Relaxed surfaces of LuAlO3 (P63cm)

Miller indices refer to the conventional cell with roughly a = 5.8 Å, c = 11.3 Å. A slab's termination, or an adsorbate's site, needn't be the most stable one. Unless it was free, the lattice is the bulk crystal's, which may come from another functional.

A (11-20) slab (24 Al, 24 Lu and 72 O atoms), relaxed in r2SCAN:
120
Lattice="10.0684 0 0 0 11.4595 0 0 0 26.2257" pbc="T T F"
O 0 1.536 7.602
O 3.256 4.802 7.724
O 6.813 4.802 7.724
O 3.454 1.399 7.779
O 6.614 1.399 7.779
O 0 4.931 7.854
Al 0 3.216 8.139
Al 3.352 3.108 8.151
Al 6.716 3.108 8.151
Lu 5.034 0.048 8.73
Lu 1.646 0.584 8.734
Lu 8.422 0.584 8.734
Lu 1.712 6.153 8.73
Lu 8.356 6.153 8.73
Lu 5.034 5.593 8.775
O 1.679 8.543 8.941
O 8.389 8.543 8.941
O 1.675 2.981 8.968
O 8.393 2.981 8.968
O 5.034 3.298 8.982
O 5.034 9.228 8.987
O 0 10.699 9.457
O 3.568 6.985 9.577
O 6.501 6.985 9.577
Al 0 8.801 9.637
Al 3.349 8.869 9.648
Al 6.719 8.869 9.648
O 3.139 10.747 9.696
O 6.93 10.747 9.696
O 0 6.903 9.837
O 5.034 1.267 10.549
O 1.837 4.957 10.624
O 8.231 4.957 10.624
O 1.525 1.304 10.789
O 8.544 1.304 10.789
Al 1.688 3.137 10.833
Al 5.034 3.107 10.849
Al 8.38 3.137 10.833
O 5.034 4.93 10.889
Lu 3.338 0.387 11.647
Lu 6.731 0.387 11.647
Lu 3.368 6.231 11.641
Lu 6.7 6.231 11.641
O 3.352 8.688 11.624
O 6.717 8.688 11.624
O 0 9.062 11.614
Lu 0 11.383 11.626
O 3.357 2.934 11.713
O 6.711 2.934 11.713
O 0 3.38 11.707
Lu 0 5.724 11.652
O 5.034 10.656 12.447
Al 5.034 8.857 12.547
O 1.544 7.027 12.553
O 8.525 7.027 12.553
Al 1.678 8.84 12.559
Al 8.391 8.84 12.559
O 1.798 10.648 12.71
O 8.271 10.648 12.71
O 5.034 7.053 12.808
O 0 1.323 13.418
O 3.236 4.918 13.516
O 6.832 4.918 13.516
O 3.491 1.297 13.672
O 6.578 1.297 13.672
Al 0 3.127 13.679
Al 3.356 3.11 13.666
Al 6.712 3.11 13.666
O 0 4.926 13.779
O 1.677 8.664 14.512
O 8.391 8.664 14.512
O 5.034 9.11 14.518
Lu 1.666 0.502 14.584
Lu 8.402 0.502 14.584
O 1.682 2.958 14.602
O 8.386 2.958 14.602
O 5.034 3.332 14.612
Lu 5.034 5.653 14.6
Lu 1.696 6.117 14.579
Lu 8.372 6.117 14.579
Lu 5.034 11.453 14.573
O 0 10.66 15.337
O 3.51 7.034 15.437
O 6.559 7.034 15.437
Al 0 8.836 15.376
Al 3.346 8.867 15.393
Al 6.722 8.867 15.393
O 3.197 10.687 15.602
O 6.872 10.687 15.602
O 0 6.997 15.677
O 5.034 1.174 16.388
O 1.896 5.018 16.53
O 8.173 5.018 16.53
O 1.466 1.255 16.649
O 8.602 1.255 16.649
Al 1.685 3.139 16.578
Al 5.034 3.072 16.589
Al 8.383 3.139 16.578
O 5.034 4.969 16.769
O 0 3.498 17.238
O 0 9.027 17.244
O 3.355 2.814 17.285
O 6.714 2.814 17.285
O 3.359 8.711 17.258
O 6.709 8.711 17.258
Lu 3.322 0.423 17.496
Lu 6.746 0.423 17.496
Lu 0 5.778 17.495
Lu 3.388 6.314 17.492
Lu 6.681 6.314 17.492
Lu 0 11.323 17.45
Al 1.682 8.837 18.075
Al 8.386 8.837 18.075
Al 5.034 8.946 18.086
O 1.58 7.128 18.447
O 8.489 7.128 18.447
O 5.034 10.661 18.372
O 1.779 10.531 18.501
O 8.29 10.531 18.501
O 5.034 7.266 18.624

A (21-30) slab (36 Al, 36 Lu and 108 O atoms), relaxed in r2SCAN with the first 76 atoms held:
180
Lattice="11.4595 0 0 0 15.3798 0 0 0 27.5043" pbc="T T F"
O 3.357 1.099 11.587
Lu 5.69 1.099 11.587
O 9.087 1.099 11.587
Lu 11.42 1.099 11.587
Al 8.855 6.224 11.58
Al 3.125 11.353 11.593
O 7.04 6.256 11.748
O 4.933 11.382 11.743
O 4.933 8.177 12.117
O 7.04 2.774 12.167
Al 8.855 2.936 12.223
Al 3.125 8.061 12.217
Lu 0.461 13.183 12.221
O 2.948 13.183 12.221
Lu 6.19 13.183 12.221
O 8.677 13.183 12.221
O 10.663 3.08 12.273
O 1.311 7.932 12.329
O 7.04 15.138 12.748
O 4.933 4.61 12.803
Al 3.125 4.754 12.853
O 1.311 4.916 12.909
Lu 0.461 9.887 12.855
O 2.948 9.887 12.855
Lu 6.19 9.887 12.855
O 8.677 9.887 12.855
Al 8.855 15.008 12.86
O 10.663 14.893 12.96
O 1.311 1.434 13.328
O 10.663 11.688 13.333
Al 3.125 1.466 13.496
O 3.357 6.591 13.49
Lu 5.69 6.591 13.49
O 9.087 6.591 13.49
Lu 11.42 6.591 13.49
Al 8.855 11.717 13.483
O 4.933 1.495 13.646
O 7.04 11.749 13.651
O 4.933 13.669 14.019
Lu 0.461 3.296 14.124
O 2.948 3.296 14.124
Lu 6.19 3.296 14.124
O 8.677 3.296 14.124
O 7.04 8.267 14.07
Al 8.855 8.429 14.126
Al 3.125 13.554 14.119
O 10.663 8.573 14.176
O 1.311 13.425 14.231
O 7.04 5.251 14.651
O 4.933 10.102 14.706
Lu 0.461 0 14.758
O 2.948 0 14.758
Lu 6.19 0 14.758
O 8.677 0 14.758
Al 8.855 5.121 14.762
Al 3.125 10.247 14.756
O 1.311 10.408 14.812
O 10.663 5.006 14.862
O 10.663 1.801 15.236
O 1.311 6.926 15.231
Al 8.855 1.83 15.386
Al 3.125 6.959 15.399
O 3.357 12.084 15.392
Lu 5.69 12.084 15.392
O 9.087 12.084 15.392
Lu 11.42 12.084 15.392
O 4.933 6.988 15.549
O 7.04 1.862 15.554
O 4.933 3.782 15.922
Al 3.125 3.667 16.022
Lu 0.461 8.788 16.027
O 2.948 8.788 16.027
Lu 6.19 8.788 16.027
O 8.677 8.788 16.027
O 7.04 13.76 15.973
Al 8.855 13.921 16.029
O 1.478 0.325 7.559
O 4.95 0.445 7.828
Al 3.193 0.483 8.094
O 4.827 12.537 8.295
O 1.407 12.342 8.388
Lu 0.57 2.137 8.499
Lu 6.286 2.158 8.509
O 8.577 2.026 8.645
O 2.888 2.141 8.647
Al 3.122 12.528 8.7
O 7.186 4.135 8.884
O 10.637 3.797 9.006
O 4.831 9.03 8.987
O 1.392 9.257 8.977
Lu 6.137 14.216 9.029
Lu 0.598 14.282 9.008
Al 8.881 3.681 9.234
O 2.989 14.32 9.2
Al 3.116 9.202 9.321
O 8.588 14.269 9.267
O 10.759 0.68 9.463
O 1.493 5.825 9.512
Lu 0.031 10.98 9.648
Al 8.843 0.605 9.705
Lu 5.632 10.974 9.685
O 4.898 5.954 9.813
O 3.323 11.016 9.811
O 6.919 0.693 9.852
O 9.216 11.025 9.935
Al 3.177 5.896 10.009
O 4.989 2.681 10.166
O 6.977 12.589 10.227
Lu 0.565 7.679 10.292
Lu 6.21 7.715 10.291
Al 8.878 12.788 10.306
O 10.77 13.008 10.273
Al 3.135 2.598 10.359
O 2.944 7.737 10.445
O 1.269 2.486 10.469
O 8.591 7.739 10.52
Lu 0.355 4.448 10.838
Lu 6.189 4.452 10.847
O 6.986 9.695 10.791
Al 8.883 9.506 10.932
O 4.948 14.476 10.891
O 3.013 4.357 11.032
O 8.739 4.356 10.995
O 10.77 9.337 10.986
Al 3.136 14.666 11.037
O 1.318 14.808 10.999
O 10.684 6.232 11.375
O 1.295 11.319 11.399
O 10.671 14.082 16.106
O 1.294 3.533 16.193
O 2.94 5.539 16.631
O 8.649 5.532 16.59
Al 8.871 10.591 16.575
O 7.052 10.758 16.553
O 5.022 0.159 16.7
Al 3.132 0.374 16.684
O 1.241 0.596 16.747
Lu 0.48 5.448 16.78
Lu 6.107 5.436 16.786
O 10.678 10.496 16.775
O 3.456 2.143 17.063
O 10.695 7.25 17.098
O 9.052 2.152 17.161
Al 8.85 7.297 17.244
O 1.161 12.445 17.166
Lu 5.734 2.181 17.32
Lu 11.354 2.204 17.301
Al 3.07 12.486 17.317
O 6.982 7.354 17.493
O 4.977 12.49 17.542
Al 8.813 3.991 17.609
O 2.828 14.254 17.711
O 5.021 9.414 17.848
O 8.698 14.248 17.809
O 7.11 3.851 17.935
Al 3.11 9.288 17.891
O 10.516 4.143 17.976
Lu 0.442 14.328 17.95
Lu 6.278 14.259 17.961
O 1.201 9 18.08
Al 8.835 0.677 18.288
O 2.795 10.99 18.339
Al 3.12 6.21 18.378
O 8.718 10.952 18.412
O 7.109 0.823 18.581
O 4.836 5.791 18.605
Lu 0.398 10.984 18.604
Lu 6.338 11.035 18.582
O 10.548 0.653 18.677
O 1.383 6.065 18.742
O 3.431 7.873 18.944
Al 8.939 12.749 18.92
O 9.133 7.75 18.953
Lu 11.373 7.683 19.1
Lu 5.646 7.799 19.109
O 10.66 12.817 19.165
O 7.246 12.852 19.412
Al 8.871 9.413 19.506
O 7.108 9.376 19.86
O 10.59 9.627 19.932

A (10-10) slab (18 Al, 18 Lu and 54 O atoms), relaxed in r2SCAN with the first 30 atoms held:
90
Lattice="5.813 0 0 0 11.4595 0 0 0 28.8068" pbc="T T F"
O 4.68 1.311 12.654
Al 4.851 3.125 12.654
O 2.907 3.357 12.654
O 5.004 4.933 12.654
Lu 2.907 5.69 12.654
O 1.133 7.04 12.654
Al 0.962 8.855 12.654
O 2.907 9.087 12.654
O 0.809 10.663 12.654
Lu 2.907 11.42 12.654
O 2.02 1.311 14.19
O 3.793 7.04 14.19
Lu 0 0.461 14.332
O 0 2.948 14.332
Al 1.934 3.125 14.338
Lu 0 6.19 14.332
O 0 8.677 14.332
Al 3.879 8.855 14.338
O 1.858 4.933 14.47
O 3.955 10.663 14.47
O 4.764 4.933 15.872
O 1.049 10.663 15.872
Lu 2.907 0.461 16.01
O 2.907 2.948 16.01
Al 4.841 3.125 16.004
Lu 2.907 6.19 16.01
O 2.907 8.677 16.01
Al 0.972 8.855 16.004
O 4.926 1.311 16.153
O 0.887 7.04 16.153
O 1.701 1.388 7.521
O 4.112 7.118 7.521
O 2.038 4.84 7.565
O 3.775 10.569 7.565
Lu 5.769 5.647 7.715
Lu 0.044 11.376 7.715
Al 1.701 3.125 7.909
O 5.756 3.428 7.874
Al 4.112 8.855 7.909
O 0.057 9.157 7.874
Lu 2.915 0.456 9.148
O 4.937 1.261 9.112
Lu 2.898 6.185 9.148
O 0.876 6.991 9.112
Al 4.787 3.13 9.344
Al 1.026 8.86 9.344
O 2.891 2.922 9.362
O 2.922 8.652 9.362
O 4.704 4.983 9.466
O 1.109 10.713 9.466
O 1.847 4.923 10.824
O 3.966 10.653 10.824
Lu 0.001 0.465 10.987
O 5.774 2.937 10.979
Al 1.931 3.114 11.01
Lu 5.812 6.195 10.987
O 0.039 8.666 10.979
Al 3.882 8.844 11.01
O 2.021 1.301 11.105
O 3.792 7.03 11.105
O 2.042 4.909 17.595
O 3.771 10.638 17.595
Al 1.939 3.097 17.651
O 5.763 3.322 17.682
Lu 0.006 5.714 17.674
Al 3.874 8.827 17.651
O 0.05 9.052 17.682
Lu 5.807 11.443 17.674
O 1.831 1.286 17.802
O 3.982 7.016 17.802
O 4.722 1.225 19.199
O 1.091 6.955 19.199
Al 4.785 3.08 19.321
O 2.891 3.262 19.305
Al 1.028 8.81 19.321
O 2.922 8.992 19.305
Lu 2.902 0.043 19.527
Lu 2.911 5.773 19.527
O 4.922 4.953 19.561
O 0.891 10.683 19.561
O 5.759 2.788 20.79
Al 1.703 3.089 20.757
O 0.054 8.517 20.79
Al 4.11 8.818 20.757
Lu 5.774 0.566 20.952
Lu 0.039 6.296 20.952
O 2.038 1.376 21.113
O 1.704 4.826 21.138
O 3.775 7.106 21.113
O 4.109 10.556 21.138
